Relaxed surfaces of Ga2Co3Mn3 (R3m)

Miller indices refer to the conventional cell with roughly a = 4.1 Å, c = 20.1 Å. A slab's termination, or an adsorbate's site, needn't be the most stable one. Unless it was free, the lattice is the bulk crystal's, which may come from another functional.

A (01-18) slab (15 Co, 10 Ga and 15 Mn atoms, net moment 33.7 μB), relaxed in r2SCAN with the first 8 atoms held:
40
Lattice="4.0918 0 0 0 11.5834 0 0 0 22.6593" pbc="T T F"
Ga 0 11.544 11.239
Mn 2.046 1.478 11.338
Co 2.046 4.353 11.308
Co 2.046 7.259 11.322
Mn 0 8.681 11.285
Mn 0 2.974 11.405
Ga 0 5.881 11.42
Co 2.046 10.197 11.382
Ga 0 5.747 7.058
Mn 2.046 7.292 7.122
Co 2.046 1.349 7.246
Mn 0 2.871 7.188
Ga 0 0.029 7.325
Co 2.046 4.442 7.28
Mn 0 8.784 7.295
Co 2.046 10.228 7.255
Ga 2.046 2.845 9.163
Co 0 7.237 9.232
Co 0 1.491 9.33
Mn 0 4.374 9.283
Mn 2.046 5.869 9.339
Co 0 10.141 9.285
Mn 2.046 11.569 9.276
Ga 2.046 8.762 9.365
Co 0 1.457 13.34
Co 0 4.374 13.347
Ga 2.046 8.623 13.318
Mn 2.046 5.788 13.356
Mn 0 10.149 13.396
Mn 2.046 0.087 13.45
Ga 2.046 2.982 13.455
Co 0 7.282 13.452
Mn 0 2.935 15.336
Co 2.046 1.448 15.43
Co 2.046 4.416 15.431
Ga 0 5.704 15.416
Co 2.046 10.228 15.409
Ga 0 0.108 15.478
Mn 0 8.742 15.523
Mn 2.046 7.248 15.56

A (11-20) slab (15 Co, 10 Ga and 15 Mn atoms, net moment 34.5 μB), relaxed in r2SCAN:
40
Lattice="7.0872 0 0 2.3624 6.6994 0 0 0 22.4636" pbc="T T F"
Ga 4.787 3.286 7.015
Mn 2.358 4.176 6.993
Co 4.758 0.852 7.121
Mn 7.042 5.083 7.104
Co 4.655 5.773 7.14
Ga 7.103 0.091 7.194
Mn 2.364 1.585 7.191
Co 7.074 2.533 7.153
Ga 3.545 0.094 9.182
Co 1.19 0.835 9.213
Mn 5.907 1.616 9.191
Co 3.579 2.571 9.151
Ga 1.204 3.251 9.162
Mn 5.903 4.185 9.177
Mn 3.53 5.106 9.189
Co 8.248 5.824 9.173
Ga 7.073 0.105 11.232
Co 4.72 0.825 11.232
Mn 2.38 1.628 11.232
Co 7.099 2.582 11.232
Ga 4.722 3.235 11.232
Mn 2.351 4.196 11.232
Mn 7.077 5.117 11.232
Co 4.711 5.83 11.232
Ga 3.545 0.094 13.282
Co 1.19 0.835 13.25
Mn 5.907 1.616 13.273
Co 3.579 2.571 13.312
Ga 1.204 3.251 13.302
Mn 5.903 4.185 13.287
Mn 3.53 5.106 13.274
Co 8.248 5.824 13.291
Ga 7.103 0.091 15.27
Co 4.758 0.852 15.342
Mn 2.364 1.585 15.272
Co 7.074 2.533 15.31
Co 4.655 5.773 15.324
Ga 4.787 3.286 15.448
Mn 7.042 5.083 15.36
Mn 2.358 4.176 15.471

A (11-26) slab (18 Co, 12 Ga and 18 Mn atoms, net moment 40.1 μB), relaxed in r2SCAN with the first 18 atoms held:
48
Lattice="7.0872 0 0 2.3624 7.8501 0 0 0 24.64" pbc="T T F"
Ga 1.181 1.689 10.516
Ga 2.362 5.804 10.632
Mn 5.906 2.507 11.016
Co 7.087 6.416 11.006
Mn 4.725 7.092 11.419
Mn 3.544 3.292 11.495
Co 7.087 0.057 11.917
Co 1.181 3.906 11.87
Ga 4.725 0.623 12.262
Ga 5.906 4.738 12.378
Mn 2.362 1.441 12.762
Co 3.544 5.349 12.751
Mn 7.087 2.226 13.241
Mn 8.268 6.026 13.165
Co 4.725 2.839 13.616
Co 5.906 6.841 13.663
Ga 3.544 7.407 14.008
Ga 2.362 3.671 14.124
Ga 0.086 0.02 7.243
Mn 6.83 4.252 7.377
Co 4.912 0.6 7.625
Mn 2.415 1.279 7.897
Mn 3.639 5.468 7.887
Co 8.279 6.125 8.393
Co 7.088 2.107 8.479
Ga 4.742 2.859 8.597
Ga 5.936 6.772 8.851
Mn 2.224 3.594 9.048
Co 3.594 7.461 9.275
Mn 5.911 0.295 9.759
Mn 7.063 4.392 9.805
Co 3.567 1.123 10.114
Co 4.694 4.959 10.085
Mn 5.882 0.351 14.521
Co 7.077 4.315 14.513
Mn 3.501 1.173 14.884
Mn 4.697 4.973 14.906
Co 1.155 1.729 15.39
Co 2.304 5.804 15.398
Ga 5.979 2.565 15.878
Ga 7.077 6.328 15.933
Co 3.629 3.155 16.287
Mn 4.696 7.262 16.396
Mn 1.183 3.892 16.638
Mn 6.926 0.069 16.838
Co 4.452 0.864 16.965
Co 5.669 4.659 17.09
Ga 3.365 5.281 17.454

A (21-37) slab (27 Co, 18 Ga and 27 Mn atoms, net moment 62.6 μB), relaxed in r2SCAN with the first 26 atoms held:
72
Lattice="9.1623 0 0 -2.7666 8.7346 0 0 0 25.0094" pbc="T T F"
Co 1.817 1.545 10.587
Ga 6.32 3.039 10.781
Co 1.798 4.434 10.897
Mn 6.355 5.889 11.061
Mn 1.818 7.295 11.185
Ga -2.692 8.68 11.294
Co 4.618 1.411 11.466
Mn 0.054 2.836 11.606
Co 4.558 4.33 11.8
Ga -0.101 5.824 11.995
Co 4.539 7.219 12.111
Mn -0.066 8.674 12.275
Mn 7.326 1.345 12.399
Ga 2.816 2.73 12.508
Co 7.359 4.196 12.68
Mn 2.795 5.621 12.82
Co -1.864 7.115 13.014
Ga 2.64 8.609 13.209
Co 0.884 1.269 13.325
Mn 5.442 2.724 13.488
Mn 0.904 4.13 13.613
Ga 5.557 5.515 13.722
Co 0.937 6.981 13.894
Mn 5.536 8.406 14.033
Co 3.644 1.165 14.228
Ga 8.148 2.66 14.423
Ga 4.494 3.574 7.172
Mn 0.277 7.672 7.342
Co 0.218 4.984 7.358
Mn 4.521 6.259 7.454
Ga 7.425 0.308 7.808
Co 2.931 1.803 7.844
Mn 7.423 3.26 7.823
Co 2.601 4.729 8.094
Ga -1.881 6.202 8.186
Co 2.697 7.667 8.441
Mn 0.926 0.288 8.594
Mn 5.483 1.719 8.651
Ga 0.988 3.051 8.836
Co 5.591 4.612 9.021
Mn 0.975 6.066 9.274
Co 5.524 7.462 9.356
Ga 3.569 0.236 9.576
Co 8.229 1.68 9.649
Mn 3.619 3.133 9.839
Mn -0.916 4.506 9.943
Ga 3.716 5.895 10.069
Co -0.922 7.348 10.259
Mn 6.484 0.05 10.388
Co 3.642 4.071 14.545
Mn -0.984 5.521 14.684
Mn 3.671 6.907 14.872
Ga -0.893 8.286 14.957
Co 6.437 1.043 15.147
Mn 1.903 2.431 15.224
Co 6.345 3.953 15.452
Ga 1.809 5.329 15.671
Co 6.277 6.823 15.793
Mn 1.763 8.276 15.799
Mn 0.052 1.08 16.244
Ga 4.571 2.403 16.164
Co -0.015 3.861 16.321
Mn 4.527 5.189 16.677
Co 0.067 6.633 16.681
Co 2.824 0.796 16.964
Ga 4.522 8.177 17.024
Mn 7.115 2.384 17.151
Ga 7.358 5.173 17.249
Mn 2.236 3.312 17.511
Co 2.485 6.765 17.508
Mn -1.787 7.879 17.699
Co 5.198 0.632 17.75

A (10-17) slab (15 Co, 10 Ga and 15 Mn atoms, net moment 34.7 μB), relaxed in r2SCAN with the first 16 atoms held:
40
Lattice="4.0918 0 0 -2.0459 10.6418 0 0 0 25.0763" pbc="T T F"
Mn 2.046 3.554 10.471
Ga 0 7.953 10.671
Co 0 1.616 10.987
Mn 2.046 5.968 11.244
Co 0 10.239 11.602
Ga 0 3.868 11.959
Co 2.046 8.257 12.172
Mn 2.046 1.932 12.473
Mn 0 6.307 12.702
Ga 0 0.064 12.902
Co 2.046 4.369 13.218
Mn 0 8.722 13.475
Co 0 2.351 13.832
Ga 2.046 6.622 14.19
Co 2.046 0.368 14.403
Mn 0 4.685 14.704
Co 0 4.232 7.154
Ga 2.046 8.911 7.521
Co 2.046 2.847 7.691
Mn 0 0.848 7.938
Mn 0 7.083 7.979
Ga 2.046 5.224 8.354
Co 0 9.512 8.649
Mn 0 3.131 9.145
Co 2.046 7.451 9.361
Ga 2.046 1.092 9.676
Co 0 5.491 9.898
Mn 2.046 9.841 10.19
Mn 2.046 9.078 14.97
Ga 2.046 2.821 15.148
Co 0 7.136 15.504
Mn 0 0.867 15.696
Co 2.046 5.139 16.053
Ga 0 9.354 16.553
Co 0 3.117 16.702
Mn 2.046 7.418 16.998
Mn 2.046 1.234 17.328
Ga 0 5.463 17.32
Co 2.046 10.098 17.657
Mn 2.046 3.774 18.004

A (21-31) slab (24 Co, 16 Ga and 24 Mn atoms, net moment 55 μB), relaxed in r2SCAN with the first 24 atoms held:
64
Lattice="7.1037 0 0 -3.5354 10.2323 0 0 0 24.7973" pbc="T T F"
Co -2.371 9.817 10.482
Mn 2.46 9.031 10.643
Co 0.063 8.203 10.811
Ga -2.261 7.4 10.975
Mn 2.378 6.548 11.149
Mn -0.052 5.709 11.32
Co 4.709 4.899 11.486
Ga 2.26 4.053 11.658
Co -0.014 3.268 11.819
Mn 4.816 2.482 11.979
Co 2.42 1.654 12.148
Ga 0.096 0.851 12.312
Mn 4.735 0 12.486
Mn -1.23 9.392 12.657
Co 3.53 8.583 12.822
Ga 1.081 7.737 12.995
Co -1.192 6.951 13.155
Mn 3.638 6.166 13.315
Co 1.242 5.338 13.484
Ga -1.082 4.535 13.648
Mn 3.556 3.683 13.822
Mn 1.127 2.844 13.993
Co 5.887 2.034 14.158
Ga 3.438 1.188 14.331
Mn 4.72 6.585 7.05
Mn 0.079 4.898 7.376
Co 4.814 4.095 7.51
Ga 2.393 3.354 7.588
Co 0.115 2.465 7.79
Mn 4.841 1.678 7.911
Co 2.416 0.89 8.119
Ga 0.129 0.048 8.313
Mn 1.227 9.394 8.317
Mn -1.233 8.575 8.676
Co 3.452 7.867 8.793
Ga 1.133 6.888 8.903
Co -1.174 6.12 9.122
Mn 3.597 5.386 9.251
Co 1.261 4.517 9.495
Ga -1.058 3.698 9.666
Mn 3.575 2.868 9.802
Mn 1.149 2.029 9.989
Co 5.893 1.222 10.127
Ga 3.459 0.356 10.285
Co 1.16 0.396 14.466
Mn 2.437 9.843 14.65
Co 0.051 8.994 14.848
Ga -2.292 8.216 14.973
Mn 2.359 7.346 15.162
Mn -0.068 6.528 15.28
Co 4.661 5.719 15.456
Ga 2.373 4.846 15.798
Co 0.088 4.085 15.91
Co 2.366 2.44 16.146
Mn 4.839 3.302 16.067
Ga 0.059 1.641 16.293
Mn 4.679 0.815 16.632
Mn -1.284 10.18 16.603
Co 3.436 9.412 16.818
Co -1.189 7.745 17.142
Ga 1.126 8.526 17.133
Co 1.037 6.146 17.379
Mn 3.571 6.953 17.355
Ga -1.24 5.377 17.487

A (11-23) slab (18 Co, 12 Ga and 18 Mn atoms, net moment 41.6 μB), relaxed in r2SCAN with the first 18 atoms held:
48
Lattice="7.0872 0 0 -1.1812 7.0048 0 0 0 25.7402" pbc="T T F"
Ga 4.725 0.698 10.773
Mn 2.362 1.615 11.053
Mn 0 2.494 11.322
Co 4.725 3.182 11.532
Ga 2.362 4.114 11.817
Co 0 4.8 12.026
Mn 4.725 5.558 12.258
Co 2.362 6.472 12.537
Ga 1.181 0.101 12.73
Mn 5.906 1.017 13.01
Mn 3.544 1.897 13.279
Co 1.181 2.584 13.489
Ga 5.906 3.517 13.773
Co 3.544 4.202 13.983
Mn 1.181 4.96 14.214
Co 5.906 5.874 14.493
Ga 3.544 6.508 14.687
Mn 2.362 0.42 14.967
Mn 3.058 2.527 7.088
Mn 0.258 3.668 7.377
Co 4.846 4.313 7.656
Ga 2.466 5.206 7.907
Co 0.135 5.991 8.14
Mn 4.772 6.711 8.353
Co 3.505 0.574 8.616
Ga 1.171 1.365 8.699
Mn 5.81 2.207 8.909
Mn 3.528 3.086 9.422
Co 1.2 3.78 9.61
Ga 5.941 4.7 9.881
Co 3.568 5.395 10.082
Mn 1.191 6.159 10.318
Co 0.019 0.072 10.548
Mn -0.01 1.317 15.232
Co 4.695 1.953 15.463
Ga 2.354 2.898 15.731
Co -0.007 3.656 15.921
Mn 4.702 4.367 16.138
Co 2.338 5.269 16.409
Ga 0.047 5.949 16.775
Mn 4.754 6.832 17.03
Mn 3.502 0.652 17.302
Co 1.093 1.402 17.401
Ga 5.882 2.346 17.625
Co 3.541 3.058 17.909
Mn 1.144 3.814 18.081
Co 5.701 4.645 18.329
Ga 3.347 5.328 18.574

A (0001) slab (6 Co, 4 Ga and 6 Mn atoms, net moment 13.1 μB), relaxed in r2SCAN with the first 6 atoms held:
16
Lattice="4.0918 0 0 -2.0459 3.5436 0 0 0 26.759" pbc="T T F"
Co 0 2.362 11.299
Ga 0 0 11.961
Mn 2.046 1.181 12.92
Mn 0 2.362 13.839
Co 0 0 14.558
Ga 2.046 1.181 15.533
Mn 0 0 7.111
Co 2.046 1.181 7.987
Ga 0 2.362 8.779
Co 0 0 9.543
Mn 2.046 1.181 10.379
Co 0 2.362 16.235
Mn 0 0 17.037
Co 2.046 1.181 18.065
Ga 0 2.362 18.635
Mn 0 0 19.565

A (0 1 -1 11) slab (21 Co, 14 Ga and 21 Mn atoms, net moment 46.7 μB), relaxed in r2SCAN with the first 22 atoms held:
56
Lattice="4.0918 0 0 2.0459 14.6186 0 0 0 25.3714" pbc="T T F"
Co 4.092 12.039 10.486
Ga 2.046 13.536 10.811
Co 2.046 0.296 10.907
Mn 4.092 1.709 11.07
Co 2.046 3.196 11.378
Ga 4.092 4.55 11.425
Mn 2.046 6.039 11.736
Mn 4.092 7.51 12.012
Co 2.046 8.89 12.109
Ga 4.092 10.386 12.435
Co 2.046 11.765 12.531
Mn 4.092 13.178 12.694
Co 4.092 0.047 13.002
Ga 2.046 1.4 13.049
Mn 4.092 2.889 13.36
Mn 2.046 4.361 13.636
Co 4.092 5.74 13.733
Ga 2.046 7.237 14.059
Co 4.092 8.615 14.154
Mn 2.046 10.028 14.318
Co 4.092 11.516 14.625
Ga 2.046 12.869 14.673
Mn 4.092 2.33 7.176
Co 2.046 3.854 7.364
Ga 4.092 5.188 7.569
Co 2.046 6.503 7.676
Mn 4.092 8.014 7.831
Co 2.046 9.547 8.138
Ga 4.092 10.87 8.102
Mn 2.046 12.393 8.374
Mn 4.092 13.818 8.737
Co 4.092 0.56 8.913
Ga 2.046 2.016 9.105
Co 4.092 3.427 9.302
Mn 2.046 4.853 9.505
Co 4.092 6.338 9.757
Ga 2.046 7.703 9.784
Mn 4.092 9.2 10.11
Mn 2.046 10.675 10.369
Mn 4.092 14.348 14.988
Mn 4.092 1.216 15.25
Co 2.046 2.58 15.333
Ga 4.092 4.073 15.661
Co 2.046 5.469 15.754
Mn 4.092 6.871 15.937
Co 2.046 8.385 16.325
Ga 4.092 9.737 16.284
Mn 2.046 11.188 16.714
Mn 4.092 12.671 16.891
Co 2.046 14.138 16.988
Ga 2.046 0.949 17.271
Co 4.092 2.279 17.407
Mn 2.046 3.751 17.512
Co 4.092 5.194 17.827
Ga 2.046 6.438 17.993
Mn 4.092 8.012 18.178

A (0 2 -2 13) slab (27 Co, 18 Ga and 27 Mn atoms, net moment 62.3 μB), relaxed in r2SCAN with the first 28 atoms held:
72
Lattice="4.0918 0 0 2.0459 20.3794 0 0 0 24.6805" pbc="T T F"
Co 2.046 0.225 10.316
Mn 4.092 17.747 10.635
Mn 2.046 19.242 10.551
Ga 2.046 16.227 10.689
Mn 2.046 13.383 11.023
Co 4.092 14.901 10.967
Co 4.092 11.972 11.203
Ga 2.046 10.611 11.439
Co 4.092 9.08 11.481
Mn 2.046 7.717 11.716
Mn 4.092 6.222 11.8
Ga 2.046 4.702 11.854
Co 4.092 3.376 12.131
Mn 2.046 1.858 12.188
Co 4.092 0.447 12.368
Co 2.046 17.934 12.646
Ga 4.092 19.465 12.604
Mn 4.092 16.572 12.881
Ga 4.092 13.557 13.019
Mn 2.046 15.077 12.964
Co 2.046 12.231 13.296
Mn 4.092 10.713 13.353
Co 2.046 9.302 13.532
Co 2.046 6.409 13.811
Ga 4.092 7.941 13.769
Mn 4.092 5.047 14.046
Mn 2.046 3.552 14.129
Ga 4.092 2.032 14.184
Ga 2.046 9.97 7.069
Mn 4.092 11.563 7.166
Mn 2.046 7.178 7.54
Co 4.092 8.731 7.475
Co 4.092 5.679 7.742
Co 4.092 2.988 8.023
Ga 2.046 4.373 7.952
Mn 4.092 0.059 8.198
Mn 2.046 1.552 8.217
Ga 4.092 18.904 8.29
Co 2.046 17.626 8.638
Mn 4.092 16.076 8.698
Co 2.046 14.572 8.868
Co 2.046 11.817 9.017
Ga 4.092 13.272 9.158
Mn 4.092 10.394 9.396
Ga 4.092 7.357 9.505
Mn 2.046 8.897 9.462
Co 2.046 6.028 9.806
Mn 4.092 4.529 9.897
Co 2.046 3.111 10.051
Ga 4.092 1.748 10.271
Co 2.046 0.696 14.477
Mn 2.046 19.576 14.538
Co 4.092 18.17 14.669
Ga 2.046 16.796 14.916
Co 4.092 15.273 14.953
Mn 2.046 13.93 15.172
Mn 4.092 12.399 15.289
Ga 2.046 10.828 15.491
Co 4.092 9.518 15.61
Mn 2.046 8.032 15.669
Co 4.092 6.59 15.901
Co 4.092 3.814 16.138
Ga 2.046 5.263 16.069
Mn 2.046 2.349 16.385
Mn 4.092 0.875 16.557
Ga 4.092 19.701 16.592
Co 2.046 18.419 16.738
Mn 4.092 16.936 16.791
Co 2.046 15.473 17.031
Co 2.046 12.702 17.207
Ga 4.092 14.161 17.238
Mn 4.092 11.238 17.518

A (0 2 -2 13) slab (27 Co, 18 Ga and 27 Mn atoms, net moment 61 μB), relaxed in r2SCAN with the first 28 atoms held:
72
Lattice="4.0918 0 0 2.0459 20.3794 0 0 0 24.5846" pbc="T T F"
Co 4.092 14.057 10.399
Mn 2.046 12.538 10.455
Co 4.092 11.127 10.635
Co 4.092 8.235 10.913
Ga 2.046 9.766 10.871
Mn 2.046 6.872 11.148
Mn 4.092 5.378 11.232
Ga 2.046 3.858 11.286
Mn 2.046 1.014 11.62
Co 4.092 2.532 11.563
Co 2.046 19.982 11.8
Ga 4.092 18.621 12.036
Co 2.046 17.09 12.078
Mn 4.092 15.727 12.313
Mn 2.046 14.232 12.397
Ga 4.092 12.712 12.451
Co 2.046 11.387 12.728
Mn 4.092 9.868 12.785
Co 2.046 8.457 12.964
Co 2.046 5.565 13.243
Ga 4.092 7.096 13.201
Mn 4.092 4.202 13.478
Ga 4.092 1.188 13.616
Mn 2.046 2.708 13.561
Mn 2.046 18.723 13.95
Co 4.092 20.241 13.893
Co 4.092 17.312 14.129
Ga 2.046 15.951 14.366
Ga 2.046 3.43 7.331
Co 4.092 4.792 7.324
Co 4.092 2.131 7.517
Mn 2.046 0.719 7.631
Mn 2.046 19.6 7.627
Ga 4.092 18.057 7.707
Mn 4.092 15.213 8.121
Co 2.046 16.782 8.058
Co 2.046 13.708 8.317
Ga 4.092 12.399 8.535
Co 2.046 11.003 8.598
Mn 2.046 8.11 8.76
Mn 4.092 9.582 8.811
Ga 4.092 6.611 8.957
Co 2.046 5.209 9.118
Mn 4.092 3.665 9.396
Co 2.046 2.249 9.507
Ga 4.092 0.885 9.711
Co 4.092 19.747 9.723
Mn 2.046 18.395 9.967
Ga 2.046 15.378 10.091
Mn 4.092 16.91 10.059
Co 4.092 14.419 14.396
Mn 2.046 13.063 14.639
Mn 4.092 11.548 14.737
Ga 2.046 10.022 14.809
Mn 2.046 7.203 15.115
Co 4.092 8.7 15.078
Co 4.092 5.777 15.27
Co 4.092 2.866 15.51
Ga 2.046 4.371 15.542
Mn 2.046 1.532 15.9
Mn 4.092 0.033 15.983
Ga 4.092 18.86 16.032
Mn 4.092 16.09 16.244
Co 2.046 17.586 16.176
Co 2.046 14.616 16.476
Co 2.046 11.831 16.736
Ga 4.092 13.29 16.656
Mn 4.092 10.364 16.989
Ga 4.092 7.347 17.206
Mn 2.046 8.885 17.165
Co 2.046 6.093 17.277
Mn 4.092 4.556 17.371
